Relaxed surfaces of KSn4N3H12F12 (P1)

Miller indices refer to the conventional cell with roughly a = 7.9 Å, b = 8.1 Å, c = 13.6 Å, alpha = 90.2°, beta = 93.7°, gamma = 104.6°. A slab's termination, or an adsorbate's site, needn't be the most stable one. Unless it was free, the lattice is the bulk crystal's, which may come from another functional.

A (001) slab (24 F, 24 H, 2 K, 6 N and 8 Sn atoms), relaxed in r2SCAN with the first 28 atoms held:
64
Lattice="7.9353 0 0 -2.0448 7.8412 0 0 0 28.4399" pbc="T T F"
Sn 1.288 6.848 12.15
H 1.649 3.497 12.159
Sn 5.327 3.409 12.424
F 1.731 0.194 12.779
H 1.676 1.944 12.836
F 0.084 5.348 12.806
N 1.37 2.919 12.966
K 5.028 7.583 13.013
H 0.357 2.961 13.123
F 3.975 2.206 13.346
H 1.809 3.311 13.811
F 6.694 2.761 13.874
H -0.288 5.357 14.514
F 4.449 5.489 14.649
H 3.076 1.6 14.744
F 1.843 6.557 14.96
H 6.163 5.477 15.267
N -0.779 5.266 15.417
F 2.123 3.864 15.468
H 3.141 0.17 15.563
F 0.095 0.414 15.583
H 1.694 1.016 15.567
N 2.724 1.111 15.58
H -0.696 4.296 15.758
Sn 6.223 1.3 16.12
H -0.366 5.878 16.132
Sn 3.075 5.486 16.193
H 3.047 1.64 16.396
F -1.199 7.566 7.817
H -1.145 5.783 8.084
H 5.724 1.552 8.329
F -0.363 2.348 8.282
H -0.611 4.153 8.37
H 4.103 1.313 8.789
N -1.048 5.005 8.753
F 2.451 1.92 8.946
Sn 2.801 4.6 8.939
H 5.261 0.045 8.961
N 5.088 1.067 8.967
H 5.958 4.717 9.104
Sn 0.694 0.95 9.401
F 4.581 3.751 9.469
H -0.48 5.404 9.515
F 3.753 6.361 9.451
H 5.332 1.403 9.912
F 0.374 6.734 10.312
F 2.201 4.457 10.899
F 5.973 1.711 11.481
F -0.626 2.88 16.799
F 4.431 2.837 17.295
F 0.361 6.535 17.608
F 6.301 0.708 18.149
K 0.456 3.988 18.884
H 3.659 7.272 19.074
F 3.476 1.04 19.23
F 6.22 5.569 19.19
Sn -0.653 7.349 19.203
Sn 4.701 2.667 19.308
F 3.035 3.893 19.437
H 3.467 5.617 19.5
N 3.345 6.597 19.8
H 2.336 6.718 20.013
F 0.716 6.296 20.315
H 3.902 6.74 20.635

A (001) slab (24 F, 24 H, 2 K, 6 N and 8 Sn atoms), relaxed in r2SCAN with the first 29 atoms held:
64
Lattice="7.9353 0 0 -2.0448 7.8412 0 0 0 28.4608" pbc="T T F"
K 1.53 4.163 12.191
H 4.683 7.515 12.376
Sn 0.358 7.578 12.52
Sn 5.831 3.019 12.615
F -0.685 5.8 12.727
F 4.138 4.198 12.933
H 4.543 5.918 12.975
F 4.718 1.417 13.212
N 4.47 6.921 13.194
H 3.503 7.083 13.502
F 1.725 6.616 13.694
H 5.149 7.156 13.926
H -0.915 5.313 14.587
F -1.155 7.698 14.719
H 4.755 1.135 14.955
F -0.343 2.271 15.454
H -0.622 3.929 15.524
N -1.001 4.897 15.524
Sn 2.751 4.388 15.814
H 5.945 4.808 15.791
N 4.664 0.803 15.925
F 3.799 6.172 15.934
H 2.915 7.655 15.975
H 3.681 0.932 16.204
F 4.57 3.588 16.235
H -0.498 5.51 16.188
Sn 0.456 0.709 16.542
H 5.235 1.375 16.557
F 2.193 1.791 16.6
F 5.52 5.752 7.937
H 0.948 5.887 7.972
F 2.748 6.943 8.083
H 3.468 2.367 8.322
H -0.733 5.744 8.308
H 4.135 0.768 8.401
F 3.075 4.176 8.389
N 0.238 5.601 8.647
N 3.621 1.52 8.884
H 0.385 4.617 8.905
H 2.703 1.143 9.186
Sn 3.972 5.77 9.244
Sn 7.399 1.446 9.399
F 1.238 0.438 9.51
H 0.414 6.153 9.504
H 4.165 1.843 9.7
F 0.448 3.14 9.984
F 5.173 2.816 10.684
F 1.306 6.532 10.965
F 7.162 1.002 11.38
F 0.621 6.586 17.109
F 2.426 4.486 17.884
F 6.195 1.922 18.125
H 2.047 2.627 18.74
F -0.2 4.443 18.785
Sn 1.005 6.061 19.038
H 1.725 1.077 19.37
F -0.736 7.222 19.464
N 1.965 2.061 19.591
Sn 5.761 3.254 19.605
K 4.594 7.698 19.751
H 2.892 2.033 20.061
H 1.19 2.422 20.162
F 4.565 1.629 20.275
F 7.287 2.293 20.593

A (101) slab (48 F, 48 H, 4 K, 12 N and 16 Sn atoms), relaxed in r2SCAN with the first 56 atoms held:
128
Lattice="8.1034 0 0 1.9685 16.0296 0 0 0 28.3907" pbc="T T F"
Sn 9.794 14.774 11.838
F 8.284 3.223 11.92
H 5.747 13.521 12.223
H 5.969 3.331 12.291
Sn 3.552 6.037 12.338
H 2.775 10.947 12.279
F 5.154 10.498 12.396
H 4.58 2.505 12.61
H 8.076 6.352 12.571
F 7.854 10.318 12.629
H 6.09 1.711 12.744
H 8.002 4.714 12.824
F 8.48 13.505 12.84
F 7.18 0.418 12.892
Sn 1.45 1.925 12.852
N 5.569 2.592 12.882
H 2.968 9.392 12.934
H 1.458 10.158 12.988
N 2.479 10.295 13.016
H 5.257 12.133 13.008
F 3.869 7.921 13.131
N 5.292 13.162 13.07
H 4.333 13.538 13.114
N 7.703 5.625 13.198
H 6.672 5.647 13.255
Sn 6.301 9.118 13.349
F 2.998 14.614 13.393
F 5.014 5.355 13.64
H 5.625 2.827 13.878
F 2.318 5.559 13.88
H 2.747 10.729 13.91
H 5.78 13.47 13.921
H 8.113 5.786 14.124
H 8.659 12.582 14.266
F 3.782 0.909 14.665
H 3.152 4.307 15.026
H 8.875 11.092 15.08
N 8.491 12.046 15.135
F 9.235 9.363 15.196
F 5.88 11.244 15.245
F 3.203 11.891 15.17
H 7.475 11.943 15.266
H 3.37 2.665 15.369
F 5.967 14.275 15.524
F 8.385 3.512 15.651
N 2.989 3.557 15.711
F 8.268 6.776 15.737
F 5.738 2.579 15.751
H 1.956 3.492 15.815
K 3.609 15.56 15.84
Sn 7.209 15.984 15.786
H 8.921 12.497 15.949
Sn 1.955 7.722 16.064
H 3.455 3.775 16.608
Sn 6.672 4.229 16.554
Sn 4.533 11.792 16.683
H 0.93 0.144 7.783
F 5.477 4.651 8.465
H 5.464 7.799 8.56
H 2.774 14.739 8.643
N 2.531 15.753 8.628
F 2.81 13.103 8.687
H 9.594 15.804 8.676
F 3.332 0.51 8.928
F 7.971 15.403 8.857
H 5.306 6.206 9.028
F 2.425 7.304 9.24
N 5.084 7.193 9.28
H 4.047 7.31 9.321
H 0.998 0.186 9.437
K 3.419 3.21 9.371
Sn 7.094 3.806 9.48
F 7.888 6.166 9.562
Sn 3.867 11.672 9.654
F 5.75 2.195 9.831
Sn 8.723 8.024 9.881
F 2.142 10.607 9.882
H 5.533 7.44 10.179
Sn 6.642 15.893 10.308
F 6.078 13.823 10.362
K 7.996 11.921 10.545
F 6.113 4.597 11.069
F 1.391 0.752 11.174
F 3.207 12.512 11.4
F 6.397 8.064 11.569
F 1.188 7.458 11.76
F 3.01 2.926 11.929
K 6.11 7.857 16.803
F 4.16 9.764 16.926
F 3.98 0.398 17.34
F 9.422 12.483 17.806
F 9.093 8.221 17.856
F 4.279 4.097 18.104
F 7.256 3.303 18.28
F 3.016 14.646 18.266
H 3.487 9.515 18.508
F 8.311 15.082 18.531
H 5.879 15.318 18.591
Sn 7.46 10.742 18.764
H 6.145 2.223 19.032
F 5.839 6.257 18.996
H 8.835 6.978 18.961
Sn 1.65 2.098 19.098
H 4.525 14.509 19.063
H 6.026 0.564 19.209
H 7.448 6.139 19.449
F 3.118 6.592 19.381
Sn 9.583 13.738 19.405
N 5.485 14.755 19.368
N 3.349 9.315 19.511
H 6.082 13.932 19.545
H 0.906 5.414 19.616
N 8.458 6.29 19.647
H 3.265 8.288 19.592
F 7.285 12.639 19.599
N 5.897 1.471 19.693
F 1.985 4.035 19.803
H 2.473 9.768 19.825
Sn 4.342 5.06 19.911
H 4.92 1.557 20.02
H 4.201 9.646 19.986
F 6 10.047 20.02
F 8.965 10.395 20.061
H 5.419 15.384 20.17
F 3.215 1.422 20.283
H 6.613 1.533 20.426
F 0.365 1.698 20.588
H 8.56 6.692 20.573

A (01-1) slab (48 F, 48 H, 4 K, 12 N and 16 Sn atoms), relaxed in r2SCAN with the first 54 atoms held:
128
Lattice="7.9353 0 0 2.907 15.5189 0 0 0 28.2667" pbc="T T F"
H 8.176 1.702 11.641
Sn 3.613 1.225 11.9
H 4.865 9.254 11.859
F 1.819 9.116 12.062
H 6.807 1.04 12.277
Sn 6.693 4.685 12.268
N 7.797 1.23 12.486
Sn 5.057 12.8 12.511
Sn 7.947 8.216 12.573
H 3.418 8.836 12.595
H 0.364 0.351 12.696
H 4.772 7.808 12.734
N 4.448 8.779 12.672
K 8.797 11.687 12.73
F 5.952 6.44 13.037
F 5 3.831 13.142
F 3.455 11.671 13.24
H 7.882 1.844 13.307
F 4.084 14.464 13.313
F 4.662 0.248 13.398
K 2.392 4.496 13.474
H 4.8 9.269 13.506
F 8.972 6.817 13.645
H 5.405 2.954 14.622
F 8.113 3.229 14.639
F 5.7 10.193 14.719
H 3.4 10.766 14.739
H 6.684 15.007 14.672
F 2.587 1.986 14.879
F 8.419 9.462 14.945
F 3.847 7.532 15.128
H 6.011 1.52 15.238
F 7.726 12.078 15.234
Sn 10.116 14.075 15.176
F 7.642 0.563 15.323
H 4.366 1.926 15.38
N 5.332 2.273 15.39
H 8.964 7.067 15.363
H 3.533 9.248 15.455
H 2.081 10.02 15.486
N 3.095 10.176 15.526
H 5.406 14.262 15.536
N 6.389 14.568 15.559
H 6.959 13.737 15.75
F 3.917 13.496 16.092
F 2.204 4.424 16.171
Sn 4.799 6.106 16.189
Sn 7.051 10.41 16.219
Sn 1.22 2.54 16.293
H 5.545 2.697 16.308
H 6.48 15.252 16.323
N 8.88 6.892 16.376
H 3.373 10.598 16.424
H 1.358 5.968 16.561
H 5.976 14.685 7.931
H 4.736 3.547 7.953
H 6.385 3.183 8.147
F 8.059 3.482 8.05
F 4.99 6.36 8.076
H 6.775 6.436 8.15
H 8.487 6.788 8.052
F 2.22 7.416 8.085
F 2.676 13.953 8.125
F 5.288 0.232 8.323
H 7.932 5.223 8.272
H 2.891 11.498 8.332
H 4.373 14.229 8.313
F 5.749 11.476 8.437
H 5.242 2.016 8.509
N 5.425 3.034 8.5
N 7.734 6.214 8.463
H 5.625 13.123 8.478
N 5.381 14.132 8.543
F 2.726 4.337 8.762
Sn 1.718 2.537 8.902
H 3.333 10.173 9.284
N 2.849 11.094 9.264
H 5.4 3.445 9.446
Sn 6.63 9.953 9.435
H 7.781 6.367 9.483
Sn 3.57 6.781 9.455
F 4.37 8.834 9.455
H 5.549 14.444 9.511
F 7.863 0.81 9.593
H 9.794 11.025 9.563
Sn 9.441 14.76 9.605
H 3.341 11.751 9.893
F 8.165 11.241 10.164
F 5.616 4.81 10.571
F 1.075 3.091 10.752
F 3.901 13.06 10.877
F 5.433 1.403 11.034
F 8.037 6.728 11.134
F 5.622 10.657 11.1
F 6.194 14.907 11.068
H 7.888 6.905 16.636
H 1.432 7.635 16.894
F 6.147 7.487 16.961
F 9.488 14.312 17.214
F 3.492 1.038 17.462
F 1.782 9.071 17.741
F 3.599 6.608 17.816
F 7.614 4.74 18.028
F 4.192 10.831 17.961
F 6.182 13.047 17.968
F 5.875 2.52 18.136
H 9.1 13.155 18.356
H 2.735 5.389 18.647
K 7.761 0.634 18.827
H 1.222 4.667 18.766
H 7.593 12.583 18.758
Sn 4.594 12.476 19.099
N 8.574 12.636 19.092
N 2.102 4.859 19.274
H 8.948 11.694 19.327
Sn 4.031 0.714 19.379
Sn 6.202 4.118 19.371
K 6.993 8.92 19.411
Sn 2.755 8.794 19.494
H 2.547 3.981 19.59
F 2.145 0.081 19.713
F 3.519 2.606 19.878
F 9.179 7.46 19.92
H 8.572 13.185 19.946
H 1.866 5.488 20.041
F 5.983 11.309 20.021
F 9.346 10.261 20.083
F 7.612 2.945 20.183

A (100) slab (48 F, 48 H, 4 K, 12 N and 16 Sn atoms), relaxed in r2SCAN with the first 52 atoms held:
128
Lattice="8.1034 0 0 -0.0339 13.5709 0 0 0 30.7241" pbc="T T F"
F 1.234 1.679 12.085
H 6.907 0.934 12.388
Sn 1.55 8.755 12.395
H 6.074 9.142 12.45
F 3.911 1.146 12.46
H 6.953 2.584 12.48
N 5.701 8.803 13.348
F 7.233 13.042 13.316
F 6.282 6.083 13.374
H 4.669 8.85 13.387
Sn 2.564 2.315 13.461
F 1.016 5.795 13.496
H 5.999 7.824 13.455
H 3.967 6.355 13.647
F 7.558 3.536 13.924
F 3.012 8.778 13.865
F 0.316 9.071 13.978
H 6.11 9.387 14.085
H 2.578 5.782 14.323
N 3.567 5.988 14.52
F 2.22 0.687 14.686
H 4.088 5.148 14.82
Sn 7.551 5.388 14.813
Sn 8.056 12.015 14.863
F 6.266 11.028 15.028
H 3.623 6.671 15.283
Sn 5.823 2.11 15.442
F 5.178 4.083 15.567
H 1.149 8.52 15.584
K 4.066 12.553 15.664
F 7.083 13.385 16.116
H 1.776 1.193 16.379
F 6.382 8.12 16.513
N 0.986 8.188 16.544
H 1.367 7.241 16.669
H 8.057 8.181 16.666
F 4.509 1.474 16.928
F 7.13 2.712 16.885
F 1.78 5.363 16.891
F 3.736 7.348 17.046
Sn 4.67 9.181 16.963
H 0.362 1.634 17.154
H 1.452 8.808 17.227
N 1.321 1.282 17.295
H 1.286 0.349 17.732
H 6.873 12.53 17.659
H 1.809 1.96 17.895
F 1.149 12.191 17.976
Sn 3.238 5.06 18.331
F 3.849 12.145 18.266
F 2.432 9.66 18.382
K 7.741 4.713 18.582
F 5.132 1.538 7.562
Sn 7.161 2.413 7.827
H 3.302 8.52 8.095
K 5.226 12.768 8.322
F 7.556 0.457 8.417
H 3.957 1.95 8.7
N 2.97 8.34 9.036
F 0.797 2.875 9.126
F 0.316 8.405 9.059
H 1.934 8.453 9.069
H 2.322 2.289 9.221
H 3.218 7.35 9.269
Sn 6.695 9.485 9.287
N 3.285 1.985 9.499
F 3.453 5.762 9.477
F 6.226 2.832 9.602
F 5.68 7.781 9.63
H 3.455 8.986 9.68
H 0.329 13.274 9.766
H 3.231 1.054 9.928
H 3.636 2.641 10.206
F 3.202 12.77 10.216
F 4.39 10.254 10.508
N 0.427 12.96 10.744
K 1.265 4.836 10.822
Sn 5.058 5.487 10.768
F 5.844 12.63 10.767
H 1.066 12.171 10.86
H 6.635 1.924 10.98
H 7.588 12.703 11.069
F 7.206 9.674 11.235
H 0.818 0.18 11.303
F 3.749 3.961 11.513
Sn 4.192 11.909 11.79
F 3.991 6.779 11.938
N 6.51 1.798 11.998
F 1.844 10.79 12.071
H 5.497 1.767 12.182
H 4.68 1.354 18.586
H 5.546 12.072 18.608
N 6.576 12.126 18.561
H 7.005 11.191 18.656
F 2.091 3.434 18.898
F 7.901 9.76 18.894
F 5.189 9 18.988
H 6.933 12.694 19.339
F 1.873 6.105 19.53
Sn 2.292 11.434 19.46
N 4.527 1.352 19.614
H 3.511 1.282 19.775
F 7.538 2.307 19.81
F 1.893 0.687 20.02
H 4.883 2.224 20.025
H 4.947 0.531 20.063
Sn 7.211 8.408 20.188
H 3.997 8.675 20.274
F 4.928 3.839 20.838
F 4.861 12.486 21.016
F 7.503 13.322 20.954
H 1.581 5.989 21.103
H 2.53 8.606 21.104
N 3.557 8.536 21.195
F 6.48 10.089 21.243
Sn 0.499 1.461 21.273
F 0.817 8.709 21.392
H 3.821 7.617 21.571
H 3.88 9.285 21.85
N 1.351 6.168 22.108
H 1.136 7.18 22.141
F 6.938 5.285 22.234
H 0.499 5.651 22.369
F 4.094 6.017 22.475
Sn 5.896 11.683 22.537
H 2.185 5.951 22.657
Sn 5.232 4.338 22.757
F 4.323 10.447 22.887
